Relaxed point defects in PdCu7 (Cmmm)

Each is one defect in a periodic cell, named by the atoms that it adds and removes. Nearby atoms may have rearranged, and its site needn't be the most stable one. Unless it was free, the lattice is the bulk crystal's, which may come from another functional.

One Pd vacancy (Cu63Pd8), relaxed in r2SCAN:
71
Lattice="5.138 7.7212 0 5.138 -7.7212 0 0 0 -10.8147" pbc="T T T"
Cu 1.284 -1.275 -9.058
Cu 8.992 -1.275 -9.058
Cu 1.284 1.275 -9.058
Cu 8.992 1.275 -9.058
Cu 3.824 -3.909 -9.022
Cu 6.452 -3.909 -9.022
Cu 3.807 -1.262 -9.025
Cu 6.469 -1.262 -9.025
Cu 3.807 1.262 -9.025
Cu 6.469 1.262 -9.025
Cu 3.824 3.909 -9.022
Cu 6.452 3.909 -9.022
Cu 5.138 -5.156 -7.221
Cu 2.535 -2.573 -7.221
Pd 5.138 -2.576 -7.225
Cu 7.741 -2.573 -7.221
Pd 0 0 -7.212
Cu 2.596 0 -7.222
Cu 5.138 0 -7.221
Cu 7.68 0 -7.222
Cu 2.535 2.573 -7.221
Pd 5.138 2.576 -7.225
Cu 7.741 2.573 -7.221
Cu 5.138 5.156 -7.221
Cu 3.824 -3.886 -5.407
Cu 6.453 -3.886 -5.407
Cu 1.32 -1.314 -5.407
Cu 3.822 -1.262 -5.407
Cu 6.454 -1.262 -5.407
Cu 8.956 -1.314 -5.407
Cu 1.32 1.314 -5.407
Cu 3.822 1.262 -5.407
Cu 6.454 1.262 -5.407
Cu 8.956 1.314 -5.407
Cu 3.824 3.886 -5.407
Cu 6.453 3.886 -5.407
Cu 5.138 -5.156 -3.594
Cu 2.535 -2.573 -3.593
Pd 5.138 -2.576 -3.59
Cu 7.741 -2.573 -3.593
Pd 0 0 -3.602
Cu 2.596 0 -3.593
Cu 5.138 0 -3.594
Cu 7.68 0 -3.593
Cu 2.535 2.573 -3.593
Pd 5.138 2.576 -3.59
Cu 7.741 2.573 -3.593
Cu 5.138 5.156 -3.594
Cu 3.824 -3.909 -1.792
Cu 6.452 -3.909 -1.792
Cu 1.284 -1.275 -1.756
Cu 3.807 -1.262 -1.79
Cu 6.469 -1.262 -1.79
Cu 8.992 -1.275 -1.756
Cu 1.284 1.275 -1.756
Cu 3.807 1.262 -1.79
Cu 6.469 1.262 -1.79
Cu 8.992 1.275 -1.756
Cu 3.824 3.909 -1.792
Cu 6.452 3.909 -1.792
Cu 5.138 -5.211 0
Cu 2.53 -2.564 0
Pd 5.138 -2.588 0
Cu 7.746 -2.564 0
Cu 2.549 0 0
Cu 5.138 0 0
Cu 7.727 0 0
Cu 2.53 2.564 0
Pd 5.138 2.588 0
Cu 7.746 2.564 0
Cu 5.138 5.211 0

One Cu vacancy (Cu62Pd9), relaxed in r2SCAN:
71
Lattice="5.138 7.7212 0 5.138 -7.7212 0 0 0 -10.8147" pbc="T T T"
Cu 5.133 -5.147 -10.804
Pd 5.139 -2.58 -10.81
Cu 7.736 -2.589 -10.806
Cu 2.605 -0.003 -10.81
Cu 5.136 -0.001 -10.811
Cu 7.686 -0.002 -10.805
Cu 2.511 2.546 -10.793
Pd 5.118 2.574 -10.807
Cu 5.14 5.159 -10.801
Pd 0.037 0.035 -10.75
Cu 3.821 -3.892 -9.012
Cu 6.441 -3.926 -9.012
Cu 1.339 -1.318 -9.012
Cu 3.822 -1.255 -9.012
Cu 6.458 -1.269 -9.012
Cu 8.966 -1.313 -9.012
Cu 3.77 1.258 -9.012
Cu 6.44 1.257 -9.012
Cu 8.943 1.328 -9.012
Cu 3.798 3.873 -9.012
Cu 6.452 3.881 -9.012
Pd 0.037 0.035 -7.275
Cu 5.133 -5.147 -7.22
Cu 2.538 -2.573 -7.21
Pd 5.139 -2.58 -7.214
Cu 7.736 -2.589 -7.218
Cu 2.605 -0.003 -7.215
Cu 5.136 -0.001 -7.213
Cu 7.686 -0.002 -7.22
Cu 2.511 2.546 -7.231
Pd 5.118 2.574 -7.217
Cu 7.729 2.574 -7.209
Cu 5.14 5.159 -7.224
Cu 3.816 -3.886 -5.405
Cu 6.456 -3.896 -5.414
Cu 1.314 -1.3 -5.42
Cu 3.826 -1.265 -5.405
Cu 6.465 -1.263 -5.414
Cu 8.978 -1.297 -5.437
Cu 1.312 1.31 -5.421
Cu 3.813 1.263 -5.411
Cu 6.455 1.261 -5.412
Cu 8.968 1.307 -5.423
Cu 3.82 3.895 -5.411
Cu 6.448 3.89 -5.413
Cu 5.136 -5.151 -3.605
Cu 2.533 -2.569 -3.605
Pd 5.147 -2.579 -3.605
Cu 7.752 -2.563 -3.605
Pd 0.003 0.004 -3.605
Cu 2.601 0.003 -3.605
Cu 5.141 0 -3.605
Cu 7.682 0 -3.605
Cu 2.533 2.574 -3.605
Pd 5.133 2.576 -3.605
Cu 7.739 2.568 -3.605
Cu 5.14 5.155 -3.605
Cu 3.816 -3.886 -1.805
Cu 6.456 -3.896 -1.795
Cu 1.314 -1.3 -1.789
Cu 3.826 -1.265 -1.805
Cu 6.465 -1.263 -1.796
Cu 8.978 -1.297 -1.773
Cu 1.312 1.31 -1.788
Cu 3.813 1.263 -1.799
Cu 6.455 1.261 -1.798
Cu 8.968 1.307 -1.787
Cu 3.82 3.895 -1.799
Cu 6.448 3.89 -1.797
Cu 2.538 -2.573 0
Cu 7.729 2.574 -0.001
